Relaxed surfaces of Ba5Ti3O12 (P4/nmm)

Miller indices refer to the conventional cell with roughly a = 5.6 Å, c = 18.5 Å. A slab's termination, or an adsorbate's site, needn't be the most stable one. Unless it was free, the lattice is the bulk crystal's, which may come from another functional.

A (111) slab (30 Ba, 72 O and 18 Ti atoms), relaxed in r2SCAN+rVV10 with the first 44 atoms held:
120
Lattice="7.9188 0 0 3.9594 18.8703 0 0 0 27.4137" pbc="T T F"
Ba 3.959 17.305 11.703
O 3.959 8.189 11.771
O 7.919 8.189 11.771
Ba 7.919 17.944 11.84
Ba 5.939 10.148 12.192
Ba 9.898 10.148 12.192
O 3.959 1.784 12.421
O 7.919 1.915 12.45
O 3.959 12.145 12.624
O 7.919 12.146 12.617
Ti 7.919 3.724 12.838
O 1.976 3.817 12.858
O 5.943 3.817 12.858
Ti 3.959 3.854 12.866
Ba 5.939 13.999 13.018
Ba 9.898 13.999 13.018
O 3.959 5.73 13.268
O 7.919 5.863 13.297
O 5.939 16.493 13.553
O 9.898 16.493 13.553
Ti 7.919 7.695 13.69
O 1.98 7.774 13.707
O 5.939 7.774 13.707
Ti 3.959 7.852 13.724
O 5.939 17.925 13.86
O 9.898 17.925 13.86
O 3.959 9.684 14.117
O 7.919 9.817 14.145
Ba 1.98 1.548 14.396
Ba 5.939 1.548 14.396
Ti 7.919 11.693 14.548
O 5.935 11.73 14.556
O 9.902 11.73 14.556
Ti 3.959 11.823 14.576
O 3.959 3.401 14.797
O 7.919 3.402 14.79
O 3.959 13.632 14.964
O 7.919 13.763 14.992
Ba 1.98 5.399 15.222
Ba 5.939 5.399 15.222
O 3.959 7.358 15.642
O 7.919 7.358 15.642
Ba 7.919 16.474 15.574
Ba 3.959 17.113 15.711
O 7.919 9.255 7.957
Ba 7.919 0.198 8.338
Ba 6.034 10.963 8.404
Ba 9.803 10.963 8.404
O 3.959 2.898 8.645
O 7.919 2.678 8.717
O 7.919 12.994 8.724
O 3.959 13.061 8.74
O 1.943 4.699 8.984
O 5.976 4.699 8.984
Ti 3.959 4.591 9.072
Ti 7.919 4.554 9.094
O 7.919 6.631 9.333
Ba 5.967 14.797 9.258
Ba 9.87 14.797 9.258
O 3.959 6.728 9.402
Ti 7.919 8.441 9.538
O 5.674 17.34 9.61
O 10.164 17.34 9.61
O 2.051 8.718 9.742
O 5.868 8.718 9.742
Ti 3.959 8.434 9.948
O 3.959 10.645 10.065
O 7.919 10.712 10.248
O 5.729 18.686 10.204
O 10.109 18.686 10.204
Ba 2.046 2.382 10.496
Ba 5.872 2.382 10.496
Ti 3.959 12.554 10.557
Ti 7.919 12.551 10.629
O 5.925 12.584 10.652
O 9.913 12.584 10.652
O 3.959 4.287 10.916
O 7.919 4.275 10.918
O 3.959 14.595 11.036
O 7.919 14.564 11.016
Ba 1.929 6.261 11.304
Ba 5.99 6.261 11.304
Ba 6.004 9.279 16.117
Ba 9.833 9.279 16.117
O 7.919 0.91 16.356
O 3.959 1.027 16.416
O 3.959 11.259 16.48
O 7.919 11.27 16.514
O 1.982 2.962 16.761
Ti 3.959 2.972 16.846
O 5.937 2.962 16.761
Ti 7.919 3.012 16.789
Ba 6.014 13.167 16.917
Ba 9.823 13.167 16.917
O 7.919 4.823 17.166
O 5.733 15.733 17.212
O 10.104 15.733 17.212
O 3.959 4.926 17.35
Ti 3.959 7.124 17.466
O 2.048 6.833 17.68
O 5.871 6.833 17.68
O 5.676 17.079 17.808
O 10.161 17.079 17.808
Ti 7.919 7.085 17.893
O 3.959 8.851 17.978
O 7.919 8.881 18.117
Ba 1.975 0.753 18.16
Ba 5.944 0.753 18.16
Ti 3.959 11.003 18.291
O 5.887 10.85 18.433
O 9.95 10.85 18.433
Ti 7.919 10.955 18.37
O 3.959 2.523 18.694
O 7.919 2.514 18.667
O 3.959 12.873 18.665
O 7.919 12.652 18.8
Ba 1.908 4.578 19.01
Ba 6.011 4.578 19.01
Ba 3.959 15.349 19.071
O 7.919 6.257 19.466

A (212) slab (50 Ba, 120 O and 30 Ti atoms), relaxed in r2SCAN+rVV10 with the first 94 atoms held:
200
Lattice="12.5206 0 0 2.5041 19.1179 0 0 0 30.0014" pbc="T T F"
Ba 3.13 5.628 12.328
O 9.39 5.58 12.341
O 5.007 7.623 12.439
O 11.265 7.621 12.435
O 13.147 9.674 12.527
Ba 6.886 9.757 12.505
O 2.504 11.855 12.584
O 8.764 11.855 12.584
O 4.382 14.036 12.641
Ba 10.643 13.953 12.663
O 6.264 16.089 12.733
O 12.522 16.087 12.729
O 8.138 18.13 12.827
Ba 14.399 18.082 12.84
O 3.13 3.167 12.996
Ti 13.147 7.822 13.03
Ti 4.382 11.941 13.209
Ba 9.39 2.145 13.274
Ti 8.138 16.344 13.312
O 3.13 1.753 13.38
Ba 6.886 5.956 13.537
O 13.147 5.779 13.585
O 2.508 7.95 13.645
O 8.766 7.949 13.641
O 4.382 10.134 13.7
Ba 10.643 10.085 13.713
O 6.26 12.183 13.792
O 12.521 12.183 13.792
O 8.138 14.232 13.885
Ba 1.878 14.281 13.872
O 3.755 16.417 13.944
O 10.013 16.416 13.939
Ba 5.634 18.41 14.048
O 11.895 18.587 14
O 6.886 3.495 14.205
Ba 0.626 3.103 14.311
Ti 4.382 8.022 14.273
Ti 8.138 12.425 14.375
O 6.886 2.081 14.588
Ti 11.895 16.544 14.555
Ba 10.643 6.284 14.745
O 4.382 6.236 14.758
O 6.257 8.277 14.851
O 12.52 8.279 14.856
O 8.138 10.33 14.944
Ba 1.878 10.413 14.921
O 3.756 12.511 15.001
O 10.017 12.511 15.001
Ba 5.634 14.609 15.08
O 11.895 14.692 15.057
O 7.514 16.743 15.146
O 13.776 16.745 15.15
O 3.13 18.786 15.243
Ba 9.39 18.738 15.256
O 10.643 3.823 15.413
Ti 8.138 8.478 15.447
Ti 11.895 12.597 15.626
Ba 4.382 2.801 15.69
Ti 3.13 17 15.728
O 10.643 2.409 15.797
O 8.138 6.435 16.001
Ba 1.878 6.612 15.953
O 3.757 8.605 16.057
O 10.02 8.606 16.062
Ba 5.634 10.741 16.13
O 11.895 10.79 16.117
O 7.512 12.839 16.209
O 13.773 12.839 16.209
O 3.13 14.888 16.301
Ba 9.39 14.937 16.288
O 4.382 0.125 16.417
O 5.005 17.072 16.356
O 11.267 17.073 16.361
Ba 13.147 19.066 16.465
O 1.878 4.151 16.621
Ba 8.138 3.759 16.728
Ti 11.895 8.678 16.69
Ti 3.13 13.081 16.792
O 1.878 2.737 17.005
Ti 6.886 17.2 16.971
Ba 5.634 6.94 17.162
O 11.895 6.892 17.175
O 1.249 8.933 17.268
O 7.511 8.935 17.272
Ba 9.39 11.069 17.338
O 3.13 10.986 17.361
O 5.008 13.167 17.417
O 11.269 13.167 17.417
O 6.886 15.348 17.474
Ba 13.147 15.265 17.497
O 2.505 17.399 17.562
O 8.768 17.401 17.567
Ba 1.878 0.276 17.673
O 8.138 0.324 17.66
O 4.322 14.667 7.86
O 5.529 17.145 8.241
O 4.908 11.656 8.5
Ti 5.743 15.417 8.528
Ba 6.577 0.769 8.9
Ba 8.541 8.89 8.889
O 7.654 15.071 8.948
Ba 2.98 16.892 9.013
O 10.148 10.722 9.053
Ba 11.919 13.001 9.078
O 13.772 14.946 9.185
O 9.286 17.361 9.377
O 5.387 8.861 9.703
Ti 5.688 10.787 9.713
O 4.605 2.281 9.806
Ti 9.285 15.568 9.768
Ba 3.203 13.296 9.942
O 9.957 6.904 9.995
O 7.498 11.018 10.01
O 11.173 15.367 10.146
O 4.41 0.866 10.178
Ba 8.172 4.983 10.187
Ba 11.979 9.206 10.175
O 13.72 11.18 10.208
O 9.453 13.236 10.172
O 5.113 15.376 10.321
O 5.381 5.651 10.397
O 13.226 17.425 10.389
Ba 6.75 17.53 10.556
O 7.861 2.562 10.688
Ti 9.472 11.5 10.657
Ti 13.093 15.666 10.728
Ti 5.702 7.338 10.752
Ba 1.892 1.397 11.035
O 7.867 1.163 11.129
O 7.465 7.327 11.062
Ba 11.907 5.38 11.229
O 1.242 7.239 11.261
O 9.373 9.304 11.265
Ba 2.939 9.495 11.344
O 4.959 11.448 11.274
O 11.258 11.493 11.367
O 13.088 13.574 11.429
Ba 6.936 13.643 11.458
O 2.567 15.726 11.458
O 8.734 15.725 11.487
O 4.314 18.01 11.503
Ba 10.788 17.785 11.688
O 12.187 2.929 11.799
Ti 9.495 7.515 11.857
Ti 13.175 11.827 11.95
Ba 5.583 2.036 12.229
Ti 4.307 15.837 12.159
O 12.069 1.586 12.393
O 5.479 4.334 17.455
O 5.411 2.988 18.049
Ba 11.923 3.507 18.011
Ti 3.252 9.229 17.966
Ti 6.863 13.224 18.228
O 3.177 6.919 18.407
Ba 9.219 7.254 18.406
O 11.279 9.289 18.432
Ti 10.583 17.457 18.379
O 4.971 9.27 18.468
Ba 13.163 11.277 18.592
O 6.857 11.434 18.552
O 2.426 13.502 18.587
O 11.786 0.833 18.731
O 8.803 13.612 18.708
O 10.531 15.655 18.738
O 6.313 17.793 18.68
Ba 5.632 0.518 18.757
O 9.659 4.723 18.813
Ba 3.087 4.543 19
Ba 4.357 15.606 18.996
O 12.555 17.709 19.022
Ti 10.692 13.475 19.155
Ti 14.392 18.169 19.16
O 9.545 3.359 19.345
Ti 7.005 9.429 19.384
O 6.809 7.597 19.555
Ba 13.296 7.573 19.575
O 2.531 9.588 19.672
O 8.873 9.595 19.738
O 10.673 11.799 19.697
O 13.094 5.058 19.794
O 6.245 13.955 19.769
Ba 8.076 15.867 19.847
Ba 9.211 0.919 19.882
O 12.402 14.022 19.858
O 9.884 18.163 19.93
Ti 10.746 9.499 20.208
O 3.203 17.877 20.185
Ba 4.59 11.83 20.292
Ti 14.198 13.65 20.347
O 12.984 3.692 20.352
O 10.735 7.669 20.584
O 6.193 9.933 20.86
O 12.37 9.903 20.919
O 1.841 11.971 20.953
O 2.815 14.778 20.973
Ba 10.92 5.209 21.114
Ba 4.569 8.09 21.113
Ti 1.948 9.908 21.494
O 1.911 8.144 21.799
O 3.529 10.232 22.164

A (110) slab (30 Ba, 72 O and 18 Ti atoms), relaxed in r2SCAN+rVV10 with the first 40 atoms held:
120
Lattice="7.9188 0 0 0 18.4503 0 0 0 25.702" pbc="T T F"
O 1.98 0.732 11.863
O 5.939 0.732 11.863
Ba 1.98 3.283 11.863
Ba 5.939 3.283 11.863
O 0 5.178 11.867
O 3.959 5.178 11.859
Ba 1.98 7.221 11.863
Ba 5.939 7.221 11.863
O 0 9.225 11.863
O 3.959 9.225 11.863
Ba 1.98 11.229 11.863
Ba 5.939 11.229 11.863
O 0 13.272 11.859
O 3.959 13.272 11.867
Ba 1.98 15.168 11.863
Ba 5.939 15.168 11.863
O 1.98 17.718 11.863
O 5.939 17.718 11.863
Ba 3.959 0.327 13.843
O 3.959 3.099 13.843
O 0 3.233 13.843
Ti 0 5.084 13.843
O 1.976 5.178 13.843
Ti 3.959 5.216 13.843
O 5.943 5.178 13.843
O 3.959 7.135 13.843
O 0 7.271 13.843
Ti 0 9.145 13.843
O 1.98 9.225 13.843
O 5.939 9.225 13.843
Ti 3.959 9.306 13.843
O 3.959 11.179 13.843
O 0 11.315 13.843
Ti 0 13.234 13.843
O 1.983 13.272 13.843
O 5.935 13.272 13.843
Ti 3.959 13.366 13.843
O 3.959 15.217 13.843
O 0 15.351 13.843
Ba 0 18.124 13.843
O 0 5.175 7.892
O 3.959 5.175 7.892
O 0 9.224 7.901
O 3.959 9.226 7.901
O 0 13.275 7.892
O 3.959 13.275 7.892
Ba 1.983 3.237 8.039
Ba 5.936 3.237 8.039
Ba 1.98 7.227 7.962
Ba 5.938 7.227 7.962
Ba 1.979 11.224 7.962
Ba 5.94 11.224 7.962
Ba 1.977 15.213 8.039
Ba 5.942 15.213 8.039
O 1.985 0.733 8.264
O 5.933 0.733 8.264
O 1.974 17.717 8.264
O 5.945 17.717 8.264
O 0 3.221 9.798
O 3.959 3.225 9.803
Ti 0 5.168 9.803
O 1.979 5.215 9.842
Ti 3.959 5.166 9.809
O 5.94 5.215 9.842
O 0 7.221 9.813
O 3.959 7.226 9.813
Ti 0 9.227 9.804
O 1.98 9.225 9.829
Ti 3.959 9.224 9.804
O 5.939 9.225 9.829
O 0 11.225 9.813
O 3.959 11.229 9.813
O 1.98 13.235 9.842
O 5.938 13.235 9.842
Ti 0 13.285 9.809
Ti 3.959 13.282 9.803
O 0 15.225 9.803
O 3.959 15.229 9.798
Ba 0 0.026 9.876
Ba 3.959 18.424 9.876
O 1.984 0.733 15.795
O 5.934 0.733 15.795
O 0 5.237 15.835
O 3.959 13.214 15.835
O 1.975 17.717 15.795
O 5.944 17.717 15.795
Ba 2.003 3.299 15.904
Ba 5.916 3.299 15.904
O 3.959 5.232 15.861
Ba 1.986 7.229 15.905
Ba 5.933 7.229 15.905
O 0 9.24 15.861
O 3.959 9.21 15.861
Ba 1.973 11.221 15.905
Ba 5.945 11.221 15.905
O 0 13.218 15.861
Ba 1.957 15.152 15.904
Ba 5.962 15.152 15.904
Ba 0 0.668 17.623
O 0 2.935 17.561
O 3.959 15.515 17.561
Ba 3.959 17.783 17.623
Ti 3.959 5.103 17.738
Ti 0 5.338 17.702
Ti 3.959 9.102 17.728
Ti 0 9.349 17.728
Ti 3.959 13.113 17.702
Ti 0 13.347 17.738
O 3.959 3.348 17.782
O 0 7.129 17.82
O 1.98 9.225 17.844
O 5.939 9.225 17.844
O 3.959 11.321 17.82
O 0 15.102 17.782
O 1.953 5.193 17.852
O 5.966 5.193 17.852
O 3.959 7.309 17.857
O 0 11.141 17.857
O 2.006 13.257 17.852
O 5.912 13.257 17.852
